Relaxed point defects in Cu2HgSnSe3S (Cm)

Each is one defect in a periodic cell, named by the atoms that it adds and removes. Nearby atoms may have rearranged, and its site needn't be the most stable one. Unless it was free, the lattice is the bulk crystal's, which may come from another functional.

One interstitial Al atom (AlCu12Hg6S6Se18Sn6, charge +3), loosely relaxed in r2SCAN:
49
Lattice="-4.0608 -8.1994 5.6756 4.0608 -8.1994 -5.6756 8.2161 -4.0997 5.6737" pbc="T T T"
S 3.997 -8.127 -4.474
Se 6.176 -10.255 -1.286
Se 2.126 -10.098 -1.23
Se 2.01 -6.236 -1.241
Cu 4.098 -14.248 -0.067
Cu 0.04 -10.071 -0.05
Cu 4.112 -6.001 -0.098
Cu 4.179 -10.381 0.041
Cu 8.214 -10.137 -0.044
Se 4.367 -8.165 1.03
S 4.039 -12.328 1.143
Se 8.254 -12.311 1.087
Se 0.112 -12.205 1.119
S 4.095 -4.11 1.105
S 8.21 -8.243 1.165
Se 0.061 -4.296 1.366
S -0.083 -8.186 1.489
Hg 2.06 -16.399 2.678
Hg 9.852 -16.035 2.731
Sn 2.126 -12.389 2.708
Hg 6.118 -12.324 2.692
Sn 10.26 -12.254 2.723
Hg 10.273 -8.328 2.708
Sn 6.338 -8.243 2.749
Sn 2.288 -3.955 2.724
Sn 6.152 -16.37 2.754
Hg 2.624 -8.638 2.78
Al 0.038 -6.258 2.779
Se -1.975 -6.23 4.168
Se 2.041 -6.153 4.156
Se 6.169 -18.401 4.332
Se 6.098 -6.223 4.341
Se 6.2 -14.373 4.387
Se 2.102 -14.349 4.351
Se 2.005 -10.436 4.428
Se 6.166 -10.237 4.372
Se -2.095 -10.348 4.463
Cu 8.101 -5.643 5.39
Cu 4.143 -14.553 5.635
Cu 4.103 -10.231 5.602
Cu 8.165 -10.515 5.68
Cu -0.044 -10.334 5.717
Cu 7.987 -18.45 5.848
Cu 4.296 -6.31 5.889
Se 4.141 -12.384 6.707
S 3.971 -8.305 6.786
Se 0.12 -8.18 6.76
Hg 2.081 -12.297 8.391
Sn 5.97 -12.554 8.45

One interstitial Al atom (AlCu12Hg6S6Se18Sn6, charge +1), loosely relaxed in r2SCAN:
49
Lattice="-4.0608 -8.1994 5.6756 4.0608 -8.1994 -5.6756 8.2161 -4.0997 5.6737" pbc="T T T"
S 3.922 -8.218 -4.461
Hg 1.943 -4.123 -2.592
Se 6.144 -10.217 -1.262
Se 2.096 -6.262 -1.184
Se 2.003 -10.069 -1.134
Cu 3.905 -14.201 -0.081
Cu 4.123 -10.396 0.037
Cu 8.182 -10.016 -0.009
Cu 4.172 -6.019 0.036
Se 8.227 -12.211 1.119
Se 4.315 -8.204 1.095
S 4.026 -12.303 1.205
S 4.124 -4.108 1.194
Se 0.031 -12.468 1.279
S 8.206 -8.155 1.25
S 0.108 -7.723 1.515
Se -0.015 -4.114 1.535
Sn 6.008 -16.399 2.621
Hg 1.965 -16.348 2.697
Hg 6.115 -12.239 2.75
Hg 2.323 -8.439 2.708
Sn 2.115 -12.345 2.755
Sn 10.211 -12.273 2.762
Sn 6.281 -8.174 2.764
Sn 2.275 -3.953 2.762
Al -0.202 -6.09 2.968
Hg 9.582 -16.266 3.134
Se 6.107 -18.341 4.332
Se 6.086 -14.427 4.277
Se -2.157 -6.277 4.252
Se 1.988 -6.057 4.313
Se 2.103 -14.329 4.384
Se 2.041 -10.352 4.405
Se 6.194 -10.152 4.405
Se -2.017 -10.037 4.387
Se 6.05 -6.199 4.402
Cu 8.142 -5.672 5.318
Cu 8.111 -14.741 5.473
Cu 4.122 -10.095 5.605
Cu 8.232 -10.124 5.64
Cu 8.047 -18.607 5.717
Cu 4.093 -14.406 5.744
Cu -0.031 -10.428 5.675
Cu 4.135 -6.205 5.864
Se -0.027 -8.223 6.67
Se 4.205 -12.187 6.774
S 3.944 -8.202 6.823
Sn 6.387 -13.563 7.404
Hg 2.263 -12.296 8.456

One interstitial Al atom (AlCu12Hg6S6Se18Sn6, charge +2, atomic moments summing to 0.7 μB), loosely relaxed in r2SCAN:
49
Lattice="-4.0608 -8.1994 5.6756 4.0608 -8.1994 -5.6756 8.2161 -4.0997 5.6737" pbc="T T T"
S 3.978 -8.147 -4.506
Se 6.192 -10.257 -1.31
Se 2.041 -6.235 -1.261
Se 2.128 -10.091 -1.229
Cu 0.047 -10.09 -0.056
Cu 8.232 -10.138 -0.062
Cu 4.128 -6.024 -0.092
Cu 4.094 -14.227 -0.036
Cu 4.19 -10.387 0.014
Se 4.376 -8.18 1.026
Se 8.248 -12.293 1.097
Se 0.112 -12.214 1.129
S 4.114 -4.137 1.126
S 4.053 -12.306 1.166
S 8.217 -8.243 1.154
Se 0.047 -4.3 1.386
S -0.053 -8.153 1.477
Hg 2.02 -16.392 2.651
Sn 2.128 -12.368 2.718
Hg 6.123 -12.305 2.721
Sn 10.264 -12.255 2.724
Hg 2.501 -8.594 2.676
Sn 6.337 -8.235 2.745
Sn 2.286 -3.969 2.706
Sn 6.151 -16.364 2.75
Hg 9.821 -16.119 2.822
Al -0.001 -6.268 2.786
Se -1.963 -6.183 4.213
Se 2.022 -6.146 4.154
Se 6.185 -18.407 4.317
Se 2.105 -14.357 4.324
Se 6.082 -6.209 4.334
Se 6.204 -14.371 4.395
Se 2.02 -10.396 4.397
Se 6.193 -10.219 4.387
Se -2.085 -10.485 4.603
Cu 8.094 -5.725 5.409
Cu 4.141 -14.549 5.633
Cu 4.117 -10.182 5.574
Cu 8.209 -10.486 5.662
Cu 0.004 -10.343 5.744
Cu 8 -18.452 5.839
Cu 4.292 -6.283 5.899
Se 4.092 -12.349 6.602
S 3.97 -8.275 6.785
Se 0.118 -8.176 6.762
Hg 2.137 -12.303 8.349
Hg 6.197 -16.477 8.407
Sn 5.91 -12.63 8.489
